Crystal record: RaAlInTe4 (I222)

RaAlInTe4 was built from RaAl2Te4 (I422; itself a constructed crystal) by replacing 50% of the Al by In in an ordered pattern.

r2SCAN: meta-GGA DFT (our DFT code), gave the structure
HSE06: hybrid DFT (our DFT code), at the r2SCAN geometry
PBEsol: plane-wave DFT (our DFT code), relaxed for itself

Computing times, on virtual CPUs of a shared Intel Xeon server
Method | k-points | One run
r2SCAN (our DFT code) | 4×4×4 | 3.2 min on 1 CPU
PBEsol (our DFT code) | 4×4×4 | 3.1 min on 1 CPU
HLE17 (VASP) | 4×4×4 | not given
r2SCAN+D3(BJ) (our DFT code) | 4×4×4 | 2.2 min on 1 CPU
SCAN0 (VASP) | 3×3×3 | not given
HSE06 (our DFT code) | 3×3×3 | 3.3 min on 2 CPUs
One run is the wall time to compute the 7-atom cell from scratch, at fixed geometry with those k-points, plus any analysis of its bands, orbitals and charges, which differs between methods.

Spin-orbit coupling is left out of the properties listed below, though the crystal holds Ra and Te.

Property | Method and value
Band gap (eV) | r2SCAN gives 1.65, HSE06 gives 2.01, PBEsol gives 1.08
Formation energy (eV/atom) | r2SCAN gives −1.003, PBEsol gives −0.771
Volume per atom (Å³) | r2SCAN gives 38.91, PBEsol gives 36.53
Bulk modulus (GPa) | PBEsol gives 23
Harmonic-mean electron mass (m_e) | r2SCAN gives 0.318, PBEsol gives 0.266

In r2SCAN the gap is indirect; the valence edge is mainly Te p; the conduction edge is mainly Te p and In s. SCAN0 typically makes a semiconductor's gap 0.7 eV too wide. The hybrid SCAN0 in the program VASP disagrees on the band gap, giving 2.84 eV.

At 0 K, r2SCAN finds a vibration that is very soft or unstable. Its r2SCAN energy of mixing from RaAl2Te4 and RaIn2Te4 in the I422 structure is +4 meV/atom.

The crystal is orthorhombic (I222). Its primitive cell in POSCAR format:
RaAlInTe4
1.0
-4.4539 4.38 3.4904
4.4539 -4.38 3.4904
4.4539 4.38 -3.4904
In Al Te Ra
1 1 4 1
Direct
0.5 0 0.5
0 0.5 0.5
0.9393 0.4326 0.8354
0.4028 0.5674 0.5067
0.5972 0.1039 0.1646
0.0607 0.8961 0.4933
0 0 0